Relaxed structures: I-4 ZnIn2Se4(100) on P63/mmc CuScO2(11-20)

1 cell of ZnIn2Se4(100) on 1 of CuScO2(11-20), with [010] along [1-100]; the film is strained by −1.5% and −2.5% in the plane and +2.4% along its normal. The learned potential PET-MAD placed the film on the substrate, for up to three pairs of terminations. DFT then relaxed up to 6 Å on each side of the interface, with the rest of the substrate held and the rest of the film rigid, and the same atoms of each slab alone.

The interface (24 Cu, 16 In, 48 O, 24 Sc, 32 Se and 8 Zn atoms), relaxed in r2SCAN+rVV10:
152
Lattice="5.5636 0 0 0 11.3781 0 0 0 56" pbc="T T F"
O 1.075 1.029 6.659
O 1.072 4.646 6.668
O 4.488 6.72 6.662
O 4.487 10.335 6.668
Cu 1.067 2.837 6.799
Sc 2.779 5.684 6.778
Cu 4.499 8.527 6.802
Sc 2.78 11.372 6.778
Sc 5.561 5.685 8.092
Sc 5.562 11.375 8.09
O 3.709 1.027 8.207
O 3.707 4.657 8.213
O 1.852 6.717 8.209
O 1.853 10.347 8.213
Cu 3.661 2.841 8.261
Cu 1.897 8.531 8.262
Sc 2.781 0.001 9.848
O 0.929 1.013 9.797
Cu 0.94 2.843 9.778
O 0.928 4.675 9.8
Sc 2.781 5.688 9.848
O 4.634 6.702 9.798
Cu 4.628 8.533 9.777
O 4.635 10.365 9.798
Sc 0 0 11.392
O 3.709 1.02 11.392
Cu 3.709 2.845 11.392
O 3.709 4.669 11.392
Sc 0 5.689 11.392
O 1.855 6.709 11.392
Cu 1.855 8.534 11.392
O 1.855 10.358 11.392
Sc 2.782 0 12.998
O 0.927 1.02 12.998
Cu 0.927 2.845 12.998
O 0.927 4.669 12.998
Sc 2.782 5.689 12.998
O 4.636 6.709 12.998
Cu 4.636 8.534 12.998
O 4.636 10.358 12.998
Sc 0 0 14.604
O 3.709 1.02 14.604
Cu 3.709 2.845 14.604
O 3.709 4.669 14.604
Sc 0 5.689 14.604
O 1.855 6.709 14.604
Cu 1.855 8.534 14.604
O 1.855 10.358 14.604
Sc 2.782 0 16.21
O 0.927 1.02 16.21
Cu 0.927 2.845 16.21
O 0.927 4.669 16.21
Sc 2.782 5.689 16.21
O 4.636 6.709 16.21
Cu 4.636 8.534 16.21
O 4.636 10.358 16.21
Sc 0 0 17.816
O 3.709 1.02 17.816
Cu 3.709 2.845 17.816
O 3.709 4.669 17.816
Sc 0 5.689 17.816
O 1.855 6.709 17.816
Cu 1.855 8.534 17.816
O 1.855 10.358 17.816
Sc 2.781 0.004 19.409
O 0.933 1.028 19.392
Cu 0.924 2.85 19.425
O 0.926 4.67 19.418
O 4.639 6.713 19.415
Cu 4.639 8.532 19.419
O 4.628 10.353 19.394
Sc 2.783 5.689 19.451
Sc 5.562 0.002 20.957
O 3.706 1.034 21.006
O 3.713 4.687 21.037
Sc 0.002 5.695 20.992
O 1.855 6.706 21.029
O 1.858 10.354 21.008
Cu 3.724 2.863 21.06
Cu 1.842 8.528 21.053
O 0.929 1.02 22.531
Cu 0.873 2.847 22.503
Cu 4.701 8.554 22.517
Sc 2.781 0.007 22.609
O 0.932 4.666 22.623
O 4.649 6.736 22.623
O 4.638 10.378 22.552
Sc 2.786 5.712 22.756
Sc 0.01 0.028 24.073
Cu 3.829 2.846 24.079
O 3.87 4.654 24.137
Sc 0.009 5.694 24.072
O 1.69 6.772 24.138
Cu 1.751 8.584 24.097
O 3.767 0.999 24.212
O 1.796 10.432 24.234
Se 1.1 2.049 25.645
Se 4.342 9.394 25.661
In 2.792 0.121 26.013
Zn 0.174 2.451 27.746
In 5.263 8.977 27.956
Se 4.055 1.072 28.526
Se 1.478 4.27 28.593
Se 3.938 6.912 28.688
Se 1.72 10.133 28.733
In 2.812 2.63 30.173
In 5.523 5.568 30.226
Zn 2.671 8.464 30.208
Se 4.249 9.907 31.464
Se 1.133 1.219 31.575
Se 1.568 6.91 31.718
Se 4.045 4.212 31.841
Zn 5.527 2.732 33.114
In 5.527 8.384 33.115
In 2.747 11.248 33.112
Se 1.448 4.21 34.384
Se 3.921 6.909 34.509
Se 4.35 1.221 34.639
Se 1.263 9.9 34.762
In 2.745 2.695 36.036
In 5.529 5.559 36.033
Zn 2.745 8.421 36.036
Se 4.23 9.899 37.305
Se 1.139 1.22 37.43
Se 1.568 6.91 37.56
Se 4.045 4.212 37.683
Zn 5.527 2.732 38.957
In 5.527 8.384 38.957
In 2.747 11.248 38.955
Se 1.448 4.21 40.226
Se 3.921 6.909 40.351
Se 4.35 1.221 40.482
Se 1.263 9.9 40.605
In 2.745 2.695 41.878
In 5.529 5.559 41.876
Zn 2.745 8.421 41.878
Se 4.23 9.899 43.147
Se 1.139 1.22 43.272
Se 1.568 6.91 43.403
Se 4.045 4.212 43.526
Zn 5.546 2.72 44.794
In 5.506 8.376 44.802
In 2.738 11.243 44.79
Se 1.271 4.331 46.105
Se 4.008 6.821 46.209
Se 4.353 1.195 46.342
Se 1.255 9.92 46.453
In 3.096 3.173 47.393
Zn 2.408 8.052 47.474
In 5.541 5.698 48.084
Se 1.476 7.205 49.408
Se 4.206 3.982 49.454

The strained slab of I-4 ZnIn2Se4(100) alone (16 In, 32 Se and 8 Zn atoms), relaxed in r2SCAN+rVV10:
56
Lattice="5.5636 0 0 0 11.3781 0 0 0 38.4" pbc="T T F"
Se 4.069 9.698 7.238
Se 1.235 1.555 7.28
In 2.732 0.039 8.581
Zn 0.295 2.361 9.231
In 5.185 8.906 9.302
Se 1.454 4.247 10.236
Se 3.93 6.916 10.348
Se 4.254 1.135 10.493
Se 1.452 10.055 10.584
In 2.769 2.712 11.892
In 5.539 5.58 11.9
Zn 2.731 8.437 11.899
Se 4.239 9.927 13.166
Se 1.136 1.247 13.291
Se 1.571 6.939 13.422
Se 4.048 4.24 13.545
Zn 5.53 2.761 14.819
In 5.529 8.413 14.819
In 2.75 11.277 14.816
Se 1.451 4.239 16.088
Se 3.924 6.938 16.213
Se 4.353 1.25 16.343
Se 1.266 9.929 16.466
In 2.748 2.724 17.74
In 5.531 5.588 17.738
Zn 2.748 8.45 17.74
Se 4.233 9.928 19.009
Se 1.142 1.248 19.134
Se 1.571 6.939 19.265
Se 4.048 4.24 19.387
Zn 5.53 2.761 20.661
In 5.529 8.413 20.661
In 2.75 11.277 20.659
Se 1.451 4.239 21.93
Se 3.924 6.938 22.055
Se 4.353 1.25 22.186
Se 1.266 9.929 22.309
In 2.748 2.724 23.582
In 5.531 5.588 23.58
Zn 2.748 8.45 23.582
Se 4.233 9.928 24.851
Se 1.142 1.248 24.976
Se 1.571 6.939 25.107
Se 4.048 4.24 25.23
Zn 5.548 2.748 26.498
In 5.509 8.405 26.506
In 2.741 11.272 26.494
Se 1.274 4.36 27.809
Se 4.011 6.849 27.913
Se 4.356 1.224 28.046
Se 1.257 9.949 28.157
In 3.099 3.202 29.098
Zn 2.41 8.081 29.178
In 5.544 5.727 29.789
Se 1.479 7.233 31.113
Se 4.209 4.011 31.158
